Relaxed structures from a DFT study of SiCl4 adsorbed on hydroxylated α-Al2O3(0001), with 15.3 bridging OH per nm²

They can include metastable forms and reference structures, such as a clean host or a free molecule. Learned potentials proposed many of the starting structures, and made any amorphous part.

A slab (Al49Cl4H21O84Si), relaxed in r2SCAN+rVV10 with the first 35 atoms held:
159
Lattice="12.5758 0 0 -6.2879 10.891 0 0 0 28" pbc="T T F"
Al 0.001 0 5
Al 8.085 1.556 5
Al 3.594 3.112 5
Al -0.897 4.668 5
Al 7.187 6.224 5
Al 2.696 7.78 5
Al -1.796 9.335 5
O 11.002 0.59 5.137
O 1.299 1.069 5.137
O 3.871 1.453 5.137
O 6.511 2.146 5.137
O 9.383 2.625 5.137
O -0.621 3.009 5.137
O 2.019 3.702 5.137
O 4.892 4.181 5.137
O 7.464 4.565 5.137
O -2.472 5.258 5.137
O 0.401 5.737 5.137
O 2.972 6.121 5.137
O 5.612 6.814 5.137
O -4.091 7.293 5.137
O -1.519 7.677 5.137
O 1.121 8.369 5.137
O 3.994 8.848 5.137
O 6.565 9.233 5.137
O -3.37 9.925 5.137
O -0.498 10.404 5.137
O 2.074 10.789 5.137
Al 5.391 1.038 6.002
Al 0.899 2.594 6.002
Al 8.984 4.149 6.002
Al 4.492 5.705 6.002
Al 0.001 7.261 6.002
Al -4.49 8.817 6.002
Al 3.594 10.373 6.002
Al 2.696 0.519 6.281
Al 10.78 2.075 6.281
Al 6.289 3.631 6.281
Al 1.797 5.187 6.281
Al -2.694 6.743 6.281
Al 5.39 8.299 6.281
Al 0.899 9.854 6.281
O 4.275 0.065 7.281
O 6.788 0.559 7.278
O 9.597 0.933 7.279
O -0.216 1.621 7.28
O 2.297 2.115 7.278
O 5.106 2.489 7.279
O 7.868 3.177 7.28
O 10.382 3.67 7.278
O 0.615 4.045 7.279
O 3.376 4.733 7.28
O 5.89 5.227 7.277
O 8.699 5.601 7.278
O -1.114 6.289 7.28
O 1.399 6.783 7.278
O 4.208 7.156 7.279
O 6.97 7.845 7.28
O -3.092 8.338 7.278
O -0.283 8.712 7.279
O 2.478 9.401 7.28
O 4.992 9.894 7.278
O -4.775 10.268 7.279
Al 7.187 6.222 8.149
Al 0.001 -0.001 8.15
Al 8.085 1.554 8.151
Al 3.594 3.111 8.151
Al -0.897 4.666 8.15
Al 2.696 7.778 8.151
Al -1.795 9.333 8.151
Al 5.386 1.038 8.612
Al 0.895 2.594 8.611
Al 8.98 4.15 8.611
Al 4.488 5.706 8.611
Al -0.002 7.262 8.611
Al -4.494 8.818 8.611
Al 3.59 10.373 8.611
O 8.36 0.121 9.464
O 11.185 0.479 9.467
O 1.111 0.965 9.465
O 3.868 1.676 9.464
O 6.694 2.034 9.468
O 9.196 2.521 9.467
O -0.623 3.232 9.464
O 2.202 3.589 9.468
O 4.704 4.075 9.464
O 7.461 4.788 9.461
O -2.288 5.145 9.466
O 0.214 5.632 9.466
O 2.969 6.344 9.462
O 5.797 6.703 9.465
O 8.297 7.188 9.466
O -1.521 7.9 9.462
O 1.304 8.257 9.469
O 3.806 8.743 9.464
O 6.563 9.454 9.465
O -3.188 9.813 9.469
O -0.685 10.3 9.467
Al 2.695 0.517 10.387
Al 10.78 2.074 10.387
Al 6.287 3.63 10.385
Al 1.798 5.185 10.387
Al -2.693 6.74 10.383
Al 5.389 8.296 10.386
Al 0.9 9.853 10.387
Al 12.552 0.019 10.72
Al 8.061 1.578 10.723
Al 3.57 3.131 10.722
Al -0.92 4.688 10.721
Al 7.165 6.243 10.72
Al 2.673 7.799 10.723
Al -1.819 9.354 10.722
O 6.937 0.443 11.611
O 9.602 1.101 11.569
O -0.424 1.54 11.628
O 2.447 1.998 11.612
O 5.112 2.655 11.568
O 7.659 3.099 11.631
O -2.045 3.556 11.61
H 8.411 3.716 11.648
O 0.621 4.211 11.568
O 3.171 4.653 11.628
O 6.032 5.113 11.598
H 3.925 5.267 11.646
O 8.707 5.764 11.56
O -1.321 6.208 11.628
O 1.55 6.666 11.611
H -0.568 6.823 11.65
O 4.216 7.319 11.559
O 6.763 7.76 11.638
O -2.942 8.219 11.605
O -0.277 8.878 11.568
O 2.272 9.32 11.63
O 5.136 9.779 11.603
H 3.027 9.934 11.648
O -4.772 10.437 11.569
O -2.221 10.874 11.633
H 4.821 0.597 11.652
H 0.329 2.156 11.651
H 7.515 8.378 11.655
H 7.335 0.157 12.436
H 2.849 1.713 12.436
H -1.65 3.274 12.438
H 6.412 4.841 12.436
H 1.949 6.38 12.436
H -2.548 7.923 12.429
H 5.506 9.501 12.444
H 9.768 1.366 12.473
H 5.282 2.915 12.472
H 0.786 4.474 12.473
H 8.874 6.007 12.47
H 4.4 7.554 12.468
H -0.111 9.137 12.474
H -4.628 10.724 12.47
Cl -4.265 8.881 14.593
Cl 7.332 5.721 14.77
Cl 5.078 8.175 14.846
Si 6.953 7.615 15.38
Cl 7.076 7.67 17.398

A slab (Al49Cl4H21O84Si), relaxed in r2SCAN+rVV10 with the first 35 atoms held:
159
Lattice="12.5758 0 0 -6.2879 10.891 0 0 0 28" pbc="T T F"
Al 0.001 0 5
Al 8.085 1.556 5
Al 3.594 3.112 5
Al -0.897 4.668 5
Al 7.187 6.224 5
Al 2.696 7.78 5
Al -1.796 9.335 5
O 11.002 0.59 5.137
O 1.299 1.069 5.137
O 3.871 1.453 5.137
O 6.511 2.146 5.137
O 9.383 2.625 5.137
O -0.621 3.009 5.137
O 2.019 3.702 5.137
O 4.892 4.181 5.137
O 7.464 4.565 5.137
O -2.472 5.258 5.137
O 0.401 5.737 5.137
O 2.972 6.121 5.137
O 5.612 6.814 5.137
O -4.091 7.293 5.137
O -1.519 7.677 5.137
O 1.121 8.369 5.137
O 3.994 8.848 5.137
O 6.565 9.233 5.137
O -3.37 9.925 5.137
O -0.498 10.404 5.137
O 2.074 10.789 5.137
Al 5.391 1.038 6.002
Al 0.899 2.594 6.002
Al 8.984 4.149 6.002
Al 4.492 5.705 6.002
Al 0.001 7.261 6.002
Al -4.49 8.817 6.002
Al 3.594 10.373 6.002
Al 2.696 0.519 6.281
Al 10.78 2.075 6.28
Al 6.289 3.631 6.281
Al 1.797 5.187 6.281
Al -2.694 6.743 6.28
Al 5.39 8.299 6.281
Al 0.899 9.854 6.28
O 4.275 0.065 7.281
O 6.788 0.559 7.279
O 9.597 0.933 7.279
O -0.216 1.622 7.28
O 2.297 2.115 7.278
O 5.106 2.489 7.279
O 7.868 3.177 7.281
O 10.382 3.671 7.278
O 0.615 4.045 7.279
O 3.377 4.733 7.28
O 5.89 5.227 7.278
O 8.699 5.601 7.279
O -1.114 6.289 7.28
O 1.399 6.783 7.279
O 4.208 7.156 7.279
O 6.97 7.845 7.28
O -3.092 8.339 7.278
O -0.283 8.713 7.279
O 2.479 9.401 7.28
O 4.992 9.894 7.278
O -4.775 10.268 7.279
Al 0.001 -0.001 8.149
Al 8.086 1.554 8.151
Al 3.594 3.111 8.151
Al -0.897 4.666 8.151
Al 7.188 6.223 8.15
Al 2.697 7.778 8.151
Al -1.795 9.334 8.151
Al 5.387 1.038 8.612
Al 0.895 2.594 8.611
Al 8.98 4.15 8.611
Al 4.489 5.706 8.612
Al -0.001 7.262 8.611
Al -4.494 8.818 8.611
Al 3.59 10.373 8.611
O 8.36 0.121 9.464
O 11.185 0.479 9.466
O 1.111 0.965 9.464
O 3.868 1.675 9.465
O 6.694 2.034 9.469
O 9.196 2.521 9.467
O -0.623 3.232 9.463
O 2.203 3.589 9.468
O 4.705 4.076 9.466
O 7.461 4.788 9.462
O -2.288 5.145 9.466
O 0.214 5.632 9.466
O 2.97 6.344 9.463
O 5.797 6.703 9.468
O 8.298 7.188 9.465
O -1.52 7.9 9.461
O 1.305 8.257 9.469
O 3.806 8.743 9.465
O 6.563 9.455 9.463
O -3.187 9.813 9.469
O -0.685 10.3 9.468
Al 2.694 0.517 10.387
Al 10.78 2.074 10.386
Al 6.288 3.63 10.386
Al 1.798 5.185 10.387
Al -2.693 6.74 10.383
Al 5.39 8.297 10.388
Al 0.9 9.853 10.388
Al 12.551 0.02 10.718
Al 8.061 1.577 10.723
Al 3.57 3.131 10.722
Al -0.92 4.688 10.722
Al 7.166 6.244 10.722
Al 2.674 7.799 10.723
Al -1.818 9.355 10.721
O 6.939 0.443 11.613
O 9.603 1.1 11.569
O -0.424 1.54 11.629
O 2.446 1.998 11.612
H 0.33 2.155 11.649
O 5.112 2.655 11.569
O 7.66 3.099 11.631
O -2.045 3.555 11.611
H 8.413 3.714 11.648
O 0.621 4.21 11.568
O 3.17 4.652 11.629
O 6.036 5.112 11.605
H 3.923 5.267 11.648
O 8.708 5.765 11.561
O -1.321 6.208 11.629
O 1.549 6.666 11.611
O 4.216 7.321 11.565
O 6.767 7.765 11.637
O -2.942 8.219 11.604
H 7.519 8.382 11.647
O -0.277 8.878 11.569
O 2.274 9.321 11.631
O 5.137 9.78 11.602
H 3.028 9.934 11.647
O -4.773 10.437 11.565
O -2.222 10.873 11.634
H 4.819 0.597 11.656
H -0.567 6.823 11.65
H 7.34 0.155 12.436
H 2.846 1.711 12.437
H -1.645 3.269 12.435
H 6.425 4.834 12.437
H 1.948 6.38 12.437
H -2.549 7.926 12.428
H 5.51 9.504 12.442
H 9.771 1.362 12.473
H 5.277 2.919 12.473
H 0.789 4.469 12.473
H 8.874 6.013 12.47
H 4.39 7.571 12.473
H -0.114 9.139 12.475
H -4.629 10.712 12.47
Cl -4.12 9.045 14.605
Cl 7.404 5.909 14.794
Cl 5.203 8.411 14.848
Si 7.064 7.813 15.392
Cl 7.178 7.88 17.412

A slab (Al49Cl4H21O84Si), relaxed in r2SCAN+rVV10 with the first 35 atoms held:
159
Lattice="12.5758 0 0 -6.2879 10.891 0 0 0 28" pbc="T T F"
Al 0.001 0 5
Al 8.085 1.556 5
Al 3.594 3.112 5
Al -0.897 4.668 5
Al 7.187 6.224 5
Al 2.696 7.78 5
Al -1.796 9.335 5
O 11.002 0.59 5.137
O 1.299 1.069 5.137
O 3.871 1.453 5.137
O 6.511 2.146 5.137
O 9.383 2.625 5.137
O -0.621 3.009 5.137
O 2.019 3.702 5.137
O 4.892 4.181 5.137
O 7.464 4.565 5.137
O -2.472 5.258 5.137
O 0.401 5.737 5.137
O 2.972 6.121 5.137
O 5.612 6.814 5.137
O -4.091 7.293 5.137
O -1.519 7.677 5.137
O 1.121 8.369 5.137
O 3.994 8.848 5.137
O 6.565 9.233 5.137
O -3.37 9.925 5.137
O -0.498 10.404 5.137
O 2.074 10.789 5.137
Al 5.391 1.038 6.002
Al 0.899 2.594 6.002
Al 8.984 4.149 6.002
Al 4.492 5.705 6.002
Al 0.001 7.261 6.002
Al -4.49 8.817 6.002
Al 3.594 10.373 6.002
Al 2.696 0.519 6.281
Al 10.78 2.075 6.281
Al 6.289 3.631 6.281
Al 1.797 5.187 6.281
Al -2.694 6.743 6.281
Al 5.39 8.299 6.281
Al 0.899 9.854 6.281
O 4.275 0.065 7.28
O 6.789 0.559 7.278
O 9.598 0.933 7.279
O -0.217 1.622 7.28
O 2.297 2.115 7.278
O 5.106 2.489 7.279
O 7.869 3.177 7.28
O 10.382 3.671 7.278
O 0.615 4.045 7.279
O 3.377 4.733 7.28
O 5.891 5.227 7.279
O 8.7 5.601 7.279
O -1.114 6.289 7.28
O 1.399 6.782 7.279
O 4.208 7.157 7.28
O 6.97 7.845 7.281
O -3.093 8.339 7.278
O -0.283 8.712 7.279
O 2.479 9.4 7.281
O 4.992 9.894 7.279
O -4.775 10.268 7.279
Al 0.001 -0.001 8.15
Al 8.086 1.555 8.15
Al 3.594 3.111 8.15
Al -0.897 4.666 8.151
Al 7.188 6.222 8.152
Al 2.696 7.778 8.152
Al -1.795 9.334 8.15
Al 5.387 1.038 8.611
Al 0.896 2.595 8.611
Al 8.98 4.15 8.611
Al 4.489 5.706 8.612
Al -0.002 7.262 8.611
Al -4.494 8.818 8.612
Al 3.59 10.373 8.612
O 8.36 0.12 9.463
O 11.185 0.478 9.468
O 1.111 0.964 9.464
O 3.868 1.675 9.463
O 6.695 2.035 9.465
O 9.197 2.52 9.466
O -0.623 3.233 9.464
O 2.203 3.591 9.467
O 4.705 4.076 9.466
O 7.462 4.789 9.464
O -2.288 5.145 9.468
O 0.214 5.632 9.467
O 2.971 6.344 9.465
O 5.796 6.702 9.47
O 8.298 7.188 9.467
O -1.522 7.9 9.461
O 1.305 8.257 9.468
O 3.807 8.744 9.468
O 6.563 9.456 9.464
O -3.187 9.813 9.47
O -0.686 10.3 9.465
Al 2.695 0.518 10.387
Al 10.78 2.074 10.387
Al 6.289 3.629 10.385
Al 1.798 5.185 10.387
Al -2.693 6.741 10.385
Al 5.391 8.297 10.388
Al 0.898 9.852 10.387
Al 12.553 0.021 10.721
Al 8.062 1.576 10.721
Al 3.571 3.131 10.721
Al -0.92 4.688 10.722
Al 7.165 6.244 10.724
Al 2.673 7.801 10.723
Al -1.818 9.355 10.721
O 6.932 0.446 11.602
H 4.825 0.602 11.642
O 9.603 1.099 11.568
O -0.423 1.542 11.628
O 2.442 1.999 11.601
H 0.331 2.156 11.648
O 5.115 2.652 11.56
O 7.661 3.096 11.629
O -2.045 3.555 11.611
O 0.621 4.212 11.569
O 3.171 4.65 11.632
O 6.039 5.11 11.61
O 8.706 5.766 11.567
O -1.321 6.209 11.628
O 1.55 6.666 11.612
H -0.568 6.824 11.648
O 4.214 7.324 11.57
O 6.766 7.766 11.632
O -2.941 8.22 11.609
H 7.519 8.381 11.648
O -0.278 8.875 11.562
O 2.269 9.321 11.632
O 5.142 9.779 11.611
O -4.77 10.437 11.568
O -2.216 10.876 11.636
H 8.414 3.711 11.651
H 3.925 5.264 11.653
H 3.02 9.939 11.653
H 7.306 0.167 12.441
H 2.823 1.724 12.439
H -1.647 3.268 12.436
H 6.432 4.821 12.437
H 1.948 6.38 12.437
H -2.536 7.93 12.43
H 5.543 9.494 12.436
H 9.769 1.358 12.474
H 5.291 2.885 12.471
H 0.786 4.474 12.474
H 8.878 6.023 12.473
H 4.38 7.588 12.474
H -0.116 9.129 12.47
H -4.612 10.712 12.471
Cl -3.503 9.61 14.659
Cl 3.901 1.845 14.758
Cl -0.239 10.197 14.836
Si -2.08 10.837 15.395
Cl -2.169 10.82 17.417

A slab (Al49Cl4H21O84Si), relaxed in r2SCAN+rVV10 with the first 35 atoms held:
159
Lattice="12.5758 0 0 -6.2879 10.891 0 0 0 28" pbc="T T F"
Al 0.001 0 5
Al 8.085 1.556 5
Al 3.594 3.112 5
Al -0.897 4.668 5
Al 7.187 6.224 5
Al 2.696 7.78 5
Al -1.796 9.335 5
O 11.002 0.59 5.137
O 1.299 1.069 5.137
O 3.871 1.453 5.137
O 6.511 2.146 5.137
O 9.383 2.625 5.137
O -0.621 3.009 5.137
O 2.019 3.702 5.137
O 4.892 4.181 5.137
O 7.464 4.565 5.137
O -2.472 5.258 5.137
O 0.401 5.737 5.137
O 2.972 6.121 5.137
O 5.612 6.814 5.137
O -4.091 7.293 5.137
O -1.519 7.677 5.137
O 1.121 8.369 5.137
O 3.994 8.848 5.137
O 6.565 9.233 5.137
O -3.37 9.925 5.137
O -0.498 10.404 5.137
O 2.074 10.789 5.137
Al 5.391 1.038 6.002
Al 0.899 2.594 6.002
Al 8.984 4.149 6.002
Al 4.492 5.705 6.002
Al 0.001 7.261 6.002
Al -4.49 8.817 6.002
Al 3.594 10.373 6.002
Al 2.696 0.519 6.282
Al 10.78 2.075 6.282
Al 6.289 3.631 6.282
Al 1.797 5.187 6.282
Al -2.694 6.743 6.282
Al 5.39 8.299 6.282
Al 0.899 9.854 6.281
O 4.275 0.066 7.282
O 6.789 0.559 7.279
O 9.598 0.933 7.279
O -0.216 1.621 7.282
O 2.297 2.115 7.279
O 5.106 2.489 7.279
O 7.868 3.177 7.281
O 10.382 3.671 7.278
O 0.615 4.045 7.279
O 3.377 4.733 7.281
O 5.89 5.227 7.278
O 8.7 5.601 7.279
O -1.114 6.289 7.281
O 1.399 6.783 7.279
O 4.208 7.156 7.279
O 6.97 7.845 7.281
O -3.092 8.339 7.278
O -0.284 8.712 7.279
O 2.478 9.401 7.28
O 4.992 9.895 7.278
O -4.775 10.268 7.279
Al 8.086 1.555 8.151
Al 3.594 3.111 8.151
Al -0.897 4.666 8.151
Al 7.188 6.222 8.151
Al 2.696 7.779 8.15
Al -1.795 9.334 8.152
Al -6.287 10.89 8.152
Al 5.387 1.038 8.612
Al 0.896 2.594 8.612
Al 8.98 4.15 8.611
Al 4.488 5.706 8.612
Al -0.003 7.262 8.612
Al -4.494 8.818 8.612
Al 3.591 10.374 8.612
O 8.36 0.121 9.464
O 11.185 0.478 9.469
O 1.112 0.965 9.467
O 3.869 1.677 9.465
O 6.694 2.034 9.469
O 9.197 2.521 9.467
O -0.623 3.233 9.465
O 2.202 3.59 9.469
O 4.705 4.076 9.466
O 7.461 4.789 9.462
O -2.288 5.146 9.468
O 0.214 5.633 9.467
O 2.97 6.344 9.465
O 5.794 6.701 9.47
O 8.298 7.189 9.465
O -1.522 7.9 9.464
O 1.304 8.258 9.468
O 3.806 8.745 9.464
O 6.563 9.456 9.463
O -3.187 9.813 9.469
O -0.685 10.3 9.467
Al 2.696 0.518 10.388
Al 10.781 2.074 10.388
Al 6.29 3.63 10.387
Al 1.797 5.186 10.387
Al -2.694 6.741 10.386
Al 5.389 8.297 10.386
Al 0.899 9.853 10.387
Al 12.554 0.02 10.723
Al 8.062 1.577 10.723
Al 3.572 3.131 10.722
Al -0.921 4.688 10.723
Al 7.164 6.244 10.721
Al 2.672 7.801 10.72
Al -1.819 9.355 10.724
O 6.937 0.444 11.61
O 9.603 1.099 11.569
O -0.423 1.542 11.629
O 2.448 2 11.613
O 5.112 2.658 11.571
O 7.662 3.098 11.629
O -2.045 3.555 11.611
O 0.62 4.212 11.571
O 3.17 4.654 11.627
O 6.044 5.11 11.61
H 3.921 5.272 11.647
O 8.707 5.766 11.564
O -1.321 6.21 11.629
O 1.549 6.668 11.612
O 4.21 7.33 11.574
O 6.763 7.764 11.629
O -2.945 8.222 11.611
O -0.278 8.879 11.569
O 2.272 9.322 11.628
O 5.144 9.777 11.611
H 3.024 9.938 11.649
O -4.769 10.435 11.569
O -2.219 10.877 11.63
H 4.822 0.6 11.652
H 0.33 2.157 11.651
H 8.415 3.713 11.653
H -0.569 6.825 11.651
H 7.517 8.378 11.652
H 7.332 0.159 12.438
H 2.849 1.71 12.436
H -1.647 3.269 12.437
H 6.447 4.82 12.432
H 1.951 6.39 12.438
H -2.552 7.936 12.439
H 5.548 9.479 12.43
H 9.768 1.363 12.474
H 5.281 2.923 12.475
H 0.781 4.484 12.474
H 8.866 6.034 12.468
H 4.346 7.643 12.468
H -0.11 9.137 12.474
H -4.603 10.691 12.476
Cl 4.292 5.405 14.556
Cl 7.489 6.183 14.901
Cl 5.171 8.568 14.894
Si 5.598 6.662 15.443
Cl 5.442 6.526 17.455
